Relaxed surfaces of Hg3Te2Br2 (I213)

Miller indices refer to the conventional cell with roughly a = 9.5 Å. A slab's termination, or an adsorbate's site, needn't be the most stable one. Unless it was free, the lattice is the bulk crystal's, which may come from another functional.

A (100) slab (12 Br, 18 Hg and 12 Te atoms), relaxed in r2SCAN+rVV10:
42
Lattice="9.5743 0 0 0 9.5743 0 0 0 29.0032" pbc="T T F"
Br 4.692 4.7 6.62
Br 0.323 4.518 7.479
Hg 2.98 3.846 8.197
Hg 0.043 6.778 9.204
Te 6.981 7.383 9.309
Hg 6.562 4.703 9.447
Te 2.74 7.116 9.376
Te 6.644 2.083 9.79
Hg 9.236 2.446 10.107
Hg 2.72 0.11 10.17
Te 2.326 2.726 10.535
Br 9.399 5.117 11.844
Hg 7.187 7.581 12.017
Br 0.178 9.36 11.951
Hg 2.558 6.629 12.053
Br 4.984 4.992 12.263
Br 4.63 9.346 12.36
Hg 4.8 2.424 13.915
Te 7.46 2.118 14.281
Te 2.133 2.686 14.295
Hg 1.815 0 14.502
Hg 7.718 4.787 14.502
Te 2.133 6.889 14.709
Te 7.46 7.457 14.722
Hg 4.8 7.15 15.089
Br 4.63 0.228 16.643
Br 4.984 4.582 16.74
Hg 7.187 1.993 16.986
Hg 2.558 2.945 16.95
Br 0.178 0.214 17.053
Br 9.399 4.457 17.159
Te 2.326 6.848 18.469
Hg 2.72 9.464 18.833
Hg 9.236 7.128 18.896
Te 6.644 7.492 19.213
Te 2.74 2.458 19.628
Hg 6.562 4.871 19.556
Te 6.981 2.192 19.694
Hg 0.043 2.796 19.799
Hg 2.98 5.728 20.806
Br 0.323 5.056 21.524
Br 4.692 4.874 22.384

A (431) slab (24 Br, 36 Hg and 24 Te atoms), relaxed in r2SCAN+rVV10 with the first 43 atoms held:
84
Lattice="8.2916 0 0 2.7639 28.1861 0 0 0 28.5643" pbc="T T F"
Te 6.747 24.806 11.658
Br 8.181 20.923 11.931
Hg 0.323 0.443 12.046
Te 3.983 21.586 12.045
Hg 3.086 15.864 12.124
Br 3.094 7.047 12.155
Te 7.397 7.047 12.155
Hg 7.969 12.322 12.187
Hg 5.85 4.833 12.296
Te 3.983 2.934 12.763
Br 5.418 17.648 13.019
Hg 2.441 19.559 12.954
Hg 2.441 9.856 13.204
Br 8.181 3.166 13.394
Te 9.511 17.218 13.536
Br 2.654 13.335 13.809
Te 6.747 13.997 13.923
Hg 5.85 21.04 13.924
Hg 5.85 8.275 14.002
Te 4.633 27.644 14.033
Br 8.622 27.644 14.033
Hg 2.441 4.734 14.064
Hg 3.086 25.431 14.174
Te 9.511 23.531 14.641
Hg 5.205 11.97 14.831
Br 8.181 10.059 14.897
Hg 5.205 2.267 15.082
Br 5.418 23.763 15.271
Te 3.983 9.629 15.414
Br 5.418 5.746 15.686
Te 1.219 6.409 15.8
Hg 8.614 13.452 15.801
Hg 0.323 0.687 15.88
Br 3.094 20.055 15.911
Te 7.397 20.055 15.911
Hg 7.969 25.331 15.942
Hg 5.85 17.842 16.051
Te 3.983 15.942 16.518
Hg 7.969 4.382 16.709
Br 2.654 2.471 16.775
Hg 2.441 22.865 16.959
Br 8.181 16.175 17.149
Te 6.747 2.041 17.291
Te 3.894 25.627 7.225
Br 5.979 22.158 8.518
Te 10.393 22.223 8.673
Hg 10.973 27.401 8.716
Hg 8.825 20.08 8.876
Te 6.881 18.171 8.97
Hg 5.178 24.812 9.399
Br 2.773 18.254 9.889
Hg 8.561 23.43 10.148
Br 2.577 0.473 10.218
Te 6.72 0.965 10.172
Hg 5.191 19.904 10.212
Br 8.71 14.558 10.434
Hg 3.183 12.531 10.721
Te 4.897 14.545 10.677
Te 1.289 10.578 10.888
Hg 7.798 27.193 10.996
Hg 8.056 17.276 11.218
Br 2.665 25.326 11.392
Br 5.474 10.667 11.954
Hg 1.501 10.176 17.069
Hg 3.481 6.637 17.273
Hg 2.275 17.833 17.457
Hg 5.783 21.282 17.636
Te 6.706 27.046 17.676
Te 2.015 12.75 17.898
Br 5.855 12.395 18.095
Hg 5.244 24.874 18.303
Hg 5.1 15.156 18.841
Hg 8.858 25.878 18.884
Br 2.556 8.506 19.037
Br 2.933 26.767 19.123
Te 4.016 22.631 19.163
Br 8.36 23.283 19.224
Hg 8.199 13.454 19.363
Te 9.374 19.37 19.441
Hg 8.084 17.103 20.141
Hg 3.37 18.344 20.467
Br 5.739 19.227 20.593
Br 2.774 15.791 20.946
Te 6.708 14.983 21.046

A (321) slab (20 Br, 30 Hg and 20 Te atoms), relaxed in r2SCAN+rVV10 with the first 36 atoms held:
70
Lattice="8.2916 0 0 -2.7639 20.6829 0 0 0 29.125" pbc="T T F"
Hg 5.85 5.934 11.61
Te 1.219 18.38 11.721
Hg 0.323 1.539 11.76
Hg 2.441 11.018 12.058
Te 3.983 4.085 12.248
Br 2.654 14.538 12.345
Te -1.544 15.208 12.398
Br -0.11 4.373 12.855
Hg 5.85 9.517 12.997
Hg 2.441 5.996 13.38
Hg 5.205 13.272 13.487
Br -0.11 11.375 13.726
Te 1.869 0.739 13.828
Br 5.858 0.739 13.828
Hg -2.441 19.23 14.169
Te 3.983 10.993 14.279
Hg 0.323 14.835 14.318
Hg 5.205 3.632 14.617
Te 3.983 17.381 14.807
Br 5.418 7.151 14.903
Te 1.219 7.821 14.957
Br -0.11 17.669 15.413
Hg 0.323 2.13 15.555
Hg 2.441 19.292 15.939
Hg -0.323 5.885 16.046
Br 2.654 3.988 16.285
Te 1.869 14.035 16.387
Br 5.858 14.035 16.387
Hg 0.323 11.843 16.728
Te 6.747 3.607 16.838
Hg 3.086 7.448 16.877
Hg 5.205 16.928 17.176
Te 6.747 9.994 17.365
Te 3.983 0.434 17.516
Br 5.418 20.447 17.462
Br 2.654 10.283 17.972
Te -2.113 18.247 7.514
Br 0.926 15.496 8.537
Te 5.086 15.925 8.715
Hg 5.13 20.447 8.701
Hg 2.335 13.456 9.359
Br 2.422 0.874 9.522
Br 4.913 12.874 9.564
Hg -0.401 18.512 9.595
Te 6.693 1.891 9.831
Te 0.866 11.179 9.837
Hg 3.147 16.933 10.342
Hg -0.555 13.099 11.049
Hg 5.114 0.087 11.113
Br 5.339 18.912 11.321
Te -0.88 8.087 11.369
Br 3.078 8.192 11.412
Hg 0.412 15.561 18.071
Hg 5.182 12.005 18.285
Hg -0.454 19.177 18.369
Te 4.877 6.898 18.825
Br 2.703 17.241 18.84
Br 0.489 6.473 19.021
Te -1.513 16.92 19.391
Hg 3.022 20.405 19.365
Hg 3.721 3.383 19.513
Hg -0.239 9.042 19.552
Te 3.955 13.661 20.139
Br -0.322 13.091 20.281
Hg 3.169 8.057 20.448
Hg 2.104 11.703 20.663
Br 4.438 20.021 21.327
Hg 5.522 11.927 21.435
Te 1.271 9.405 21.829
Br 5.878 9.783 22.601

A (110) slab (8 Br, 12 Hg and 8 Te atoms), relaxed in r2SCAN+rVV10 with the first 12 atoms held:
28
Lattice="8.2916 0 0 -2.7639 7.8174 0 0 0 26.5057" pbc="T T F"
Br -0.11 5.707 10.643
Br 5.418 2.266 10.913
Te 3.983 6.323 10.913
Te 1.219 1.725 11.311
Hg 2.441 4.137 11.308
Hg 5.85 5.342 12.606
Hg 5.85 1.726 13.903
Te 1.219 7.588 13.9
Te -0.894 3.909 14.298
Br 3.094 3.909 14.298
Br 5.418 7.662 14.568
Hg 2.441 1.205 15.596
Te 6.834 3.758 7.134
Hg 0.49 5.608 7.431
Te 4.634 0.055 7.484
Br 0.24 0.021 7.625
Br 2.732 3.738 7.919
Hg 5.202 5.222 8.72
Hg -0.408 2.412 9.23
Hg 2.944 0.875 9.371
Hg 2.539 6.265 15.851
Hg 5.937 4.557 16.458
Hg 7.986 0.138 17.783
Te 1.361 2.223 17.865
Te 3.983 5.594 18.048
Br 5.656 1.938 18.121
Br 0 5.594 18.244
Hg 3.464 0.338 18.401

A (111) slab (16 Br, 24 Hg and 16 Te atoms), relaxed in r2SCAN+rVV10 with the first 24 atoms held:
56
Lattice="13.5401 0 0 6.7701 11.7261 0 0 0 25.9656" pbc="T T F"
Hg 5.473 1.205 11.116
Hg 9.76 4.137 11.116
Hg 5.078 6.384 11.116
Br 13.27 3.753 11.328
Br 17.195 9.616 11.328
Br 10.155 10.083 11.328
Hg 11.453 0.749 11.761
Hg 1.693 1.433 11.761
Br 6.77 3.909 11.769
Hg 7.165 9.544 11.761
Te 16.527 5.633 12.658
Te 10.155 6.323 12.658
Te 13.938 11.496 12.658
Te 0 0 13.308
Hg 12.243 5.114 13.88
Hg 16.53 8.046 13.88
Hg 11.848 10.293 13.88
Br 3.655 1.799 14.092
Br 10.155 2.266 14.092
Br 6.5 7.662 14.092
Hg 7.165 1.726 14.525
Hg 4.682 4.658 14.525
Hg 8.463 5.342 14.525
Br 13.54 7.817 14.533
Te 14.114 3.44 7.19
Te 9.462 9.51 7.19
Te 17.045 10.503 7.19
Hg 3.057 0.043 8.521
Hg 11.974 2.626 8.521
Hg 5.279 9.057 8.521
Br 10.346 5.563 8.698
Hg 14.128 5.603 8.72
Br 17.09 6.179 8.698
Hg 11.328 8.416 8.72
Hg 15.164 9.434 8.72
Br 13.185 11.711 8.698
Br 0 0 9.498
Te 9.78 1.723 9.886
Te 3.372 2.395 9.886
Te 7.158 7.608 9.886
Te 13.54 7.817 10.165
Te 14.314 3.918 15.211
Te 9.776 9.097 15.211
Te 16.53 10.438 15.211
Hg 2.463 -0.001 15.636
Hg 12.309 2.133 15.636
Hg 5.538 9.594 15.636
Te 6.77 3.909 16.078
Br 10.6 5.342 16.833
Br 17.154 6.509 16.833
Br 12.866 11.601 16.833
Hg 14.425 5.905 17.045
Hg 11.442 8.007 17.045
Hg 14.754 9.54 17.045
Br 0 0 17.201
Te 13.54 7.817 18.765

A (501) slab (24 Br, 36 Hg and 24 Te atoms), relaxed in r2SCAN+rVV10 with the first 35 atoms held:
84
Lattice="9.5743 0 0 4.7872 24.4098 0 0 0 27.1625" pbc="T T F"
Te 7.462 19.495 11.102
Te 11.686 20.047 11.212
Br 4.596 7.735 11.284
Br 9.765 7.66 11.658
Hg 7.181 9.31 11.793
Hg 7.739 22.063 11.903
Hg 2.394 10.406 12.012
Br 4.978 12.055 12.148
Br 9.383 11.98 12.522
Te 11.686 24.079 12.593
Te 2.675 0.221 12.703
Hg 6.622 2.347 12.842
Hg 9.574 4.804 12.763
Hg 4.787 24.3 12.92
Te 2.675 4.473 12.98
Te 6.899 5.025 13.09
Br 4.596 17.124 13.161
Br 9.765 17.049 13.535
Hg 7.181 18.698 13.671
Hg 2.952 7.041 13.78
Hg 11.968 19.794 13.89
Br 4.978 21.444 14.025
Br 9.383 21.369 14.399
Te 6.899 9.057 14.471
Te 2.675 9.609 14.581
Hg 9.574 14.192 14.641
Hg 6.622 11.736 14.719
Hg 9.574 9.279 14.798
Te 12.249 13.862 14.857
Br 9.383 2.102 15.039
Te 6.899 14.414 14.968
Br 4.978 2.027 15.413
Hg 2.394 3.677 15.548
Hg 12.527 16.43 15.658
Hg 7.181 4.773 15.768
Te 7.51 0.784 7.337
Hg 4.842 1.051 7.519
Te 2.232 1.693 7.469
Hg 7.654 3.416 8.138
Hg 6.468 23.604 8.27
Te 7.479 5.995 8.621
Te 2.216 5.272 8.764
Hg 4.846 5.66 8.826
Br 9.05 22.794 8.938
Br 4.666 22.043 9.031
Hg 1.97 7.848 9.341
Te 7.456 10.239 9.256
Te 2.123 10.588 9.316
Hg 4.795 10.433 9.423
Hg 7.315 0.096 9.967
Br 5.108 2.646 10.166
Hg 2.444 1.523 10.309
Hg 7.638 12.794 10.3
Te 11.714 14.752 10.4
Br 9.323 2.493 10.546
Hg 4.769 15.04 10.64
Te 7.399 15.405 10.589
Hg 11.494 17.282 11.132
Hg 4.785 19.75 11.286
Br 9.71 6.431 15.722
Br 4.633 6.286 16.096
Te 6.891 18.397 16.332
Te 12.118 23.432 16.433
Te 7.052 23.603 16.356
Te 12.23 18.979 16.468
Hg 9.566 18.572 16.748
Hg 2.617 12.12 17.031
Hg 6.812 21.02 17.091
Br 9.754 11.301 17.274
Hg 9.571 23.315 17.417
Hg 7.658 1.442 17.557
Br 4.988 11.392 17.589
Hg 6.958 15.184 17.64
Te 2.058 3.735 18.227
Br 9.405 15.832 18.218
Hg 1.756 1.002 18.348
Hg 4.729 3.46 18.345
Te 7.378 3.986 18.365
Hg 13.451 22.226 18.37
Br 4.591 15.631 18.457
Br 9.308 20.849 18.745
Br 4.551 0.706 19.569
Br 5.203 20.524 19.602
Br 9.276 0.236 19.943

A (501) slab (36 Br, 54 Hg and 36 Te atoms), relaxed in r2SCAN+rVV10 with the first 38 atoms held:
126
Lattice="9.5743 0 0 4.7872 24.4098 0 0 0 32.7956" pbc="T T F"
Br 4.978 21.444 14.025
Br 9.383 21.369 14.399
Te 6.899 9.057 14.471
Te 2.675 9.609 14.581
Hg 9.574 14.192 14.641
Hg 6.622 11.736 14.719
Hg 9.574 9.279 14.798
Te 12.249 13.862 14.857
Br 9.383 2.102 15.039
Te 6.899 14.414 14.968
Br 4.978 2.027 15.413
Hg 2.394 3.677 15.548
Hg 12.527 16.43 15.658
Hg 7.181 4.773 15.768
Br 9.765 6.422 15.903
Br 4.596 6.347 16.277
Te 6.899 18.446 16.348
Te 12.249 18.998 16.459
Hg 9.574 23.581 16.518
Hg 6.622 21.124 16.597
Hg 9.574 18.667 16.675
Te 12.249 23.25 16.735
Te 6.899 23.802 16.845
Br 9.383 11.491 16.917
Br 4.978 11.416 17.291
Hg 11.968 13.065 17.426
Hg 7.739 1.408 17.536
Hg 7.181 14.161 17.645
Br 9.765 15.811 17.781
Te 2.112 3.424 18.226
Br 4.596 15.736 18.155
Te 7.462 3.976 18.336
Hg 4.787 8.559 18.396
Hg 1.835 6.102 18.475
Hg 4.787 3.646 18.553
Te 7.462 8.229 18.613
Te 2.112 8.781 18.723
Br 9.383 20.879 18.794
Te 7.614 0.841 7.374
Te 2.309 1.598 7.5
Hg 4.941 1.049 7.633
Hg 7.727 3.459 8.186
Hg 6.632 23.496 8.369
Te 7.508 6.015 8.739
Te 2.251 5.234 8.791
Hg 4.879 5.627 8.9
Br 9.181 22.747 8.993
Br 4.718 22.058 9.127
Te 7.479 10.213 9.238
Hg 2.024 7.825 9.292
Te 2.126 10.551 9.309
Hg 4.804 10.358 9.508
Hg 7.507 0.174 10.008
Hg 7.628 12.771 10.203
Hg 2.445 1.516 10.326
Br 5.138 2.597 10.267
Te 11.737 14.626 10.497
Br 9.402 2.552 10.643
Hg 4.787 14.962 10.741
Te 7.418 15.337 10.768
Hg 11.525 17.196 11.047
Te 7.444 19.488 11.108
Br 4.654 7.8 11.224
Te 11.663 19.93 11.187
Hg 4.766 19.687 11.373
Br 9.789 7.682 11.675
Hg 7.351 9.332 11.821
Hg 2.231 10.425 12.041
Br 4.949 11.97 12.045
Hg 7.704 22.01 12.037
Br 9.369 11.931 12.524
Te 11.791 24.005 12.572
Te 2.74 0.214 12.713
Hg 9.579 4.929 12.847
Te 2.66 4.487 12.968
Hg 6.7 2.266 13.118
Te 6.898 4.971 13.066
Br 4.599 17.19 13.102
Hg 4.865 24.304 13.153
Br 9.805 17.06 13.526
Hg 7.336 18.614 13.699
Hg 3.002 7.021 13.881
Hg 11.78 19.678 13.898
Br 4.949 20.886 19.09
Hg 11.943 22.645 19.367
Br 4.927 0.731 19.503
Hg 7.903 10.749 19.494
Hg 7.122 23.487 19.563
Br 9.383 0.598 19.923
Te 11.691 12.816 20.124
Te 7.453 13.328 20.188
Te 7.472 17.789 20.203
Hg 4.805 17.995 20.348
Te 11.704 18.14 20.259
Hg 4.801 12.876 20.452
Hg 11.473 15.479 20.45
Br 4.679 5.864 20.582
Br 9.701 5.78 21.032
Hg 7.149 7.678 21.252
Hg 2.315 8.686 21.449
Hg 7.778 20.137 21.446
Br 4.906 10.176 21.514
Te 6.992 2.871 21.927
Br 9.437 10.137 21.871
Te 2.532 2.623 21.981
Te 11.647 22.186 21.997
Te 7.417 22.711 22.156
Hg 7.535 15.959 22.311
Hg 4.747 22.358 22.372
Br 5.067 15.267 22.706
Hg 2.82 5.173 22.798
Hg 6.735 0.369 22.923
Hg 9.544 2.668 22.92
Hg 11.584 18.968 22.902
Br 9.857 15.289 23.116
Br 4.508 19.405 23.559
Hg 6.501 4.762 23.827
Te 6.871 7.485 23.92
Te 2.604 7.6 23.932
Hg 9.534 7.039 23.985
Br 9.305 19.319 23.988
Hg 3.832 1.733 24.12
Br 9.26 0.21 24.383
Br 9.325 4.37 25.147
Br 9.912 24.323 25.292
Br 4.518 4.028 25.563

A (211) slab (12 Br, 18 Hg and 12 Te atoms), relaxed in r2SCAN+rVV10 with the first 16 atoms held:
42
Lattice="8.2916 0 0 0 13.5401 0 0 0 25.9248" pbc="T T F"
Te 3.983 0 10.977
Hg 2.441 8.463 11.039
Te 1.219 10.553 12.242
Br 5.418 9.885 12.316
Te 1.869 3.385 12.472
Br 5.858 3.385 12.472
Hg 5.205 6.375 12.7
Hg 0.323 1.297 13.221
Hg 7.969 8.858 13.677
Hg 0.323 5.078 13.905
Hg 3.086 10.55 14.198
Te 6.747 13.142 14.197
Br 2.654 7.04 14.271
Br 2.654 0 14.738
Hg 5.205 1.693 14.947
Te 6.747 6.77 14.886
Hg 0.774 1.217 7.962
Te 7.108 3.217 8.094
Br 3.118 10.17 8.499
Hg 2.275 12.665 8.459
Br 2.859 3.37 8.562
Te 7.551 10.253 8.736
Hg 5.931 8.316 9.501
Hg 5.258 1.912 9.602
Hg 5.799 11.87 9.918
Hg 0.359 3.804 10.229
Te 4.079 6.461 10.246
Br 8.238 0.136 10.735
Br 8.256 6.638 10.968
Te 3.733 3.782 16.027
Br 8.222 3.026 16.517
Te 4.472 9.883 16.474
Br 0.219 9.965 16.588
Hg 7.966 13.15 16.604
Hg 6.122 4.499 17.048
Hg 2.319 8.206 16.982
Hg 2.773 1.801 17.595
Hg 3.2 11.907 17.656
Br 5.339 0.361 18.201
Te 1.643 5.963 18.322
Br 7.436 6.277 18.799
Te 1.278 13.435 18.801
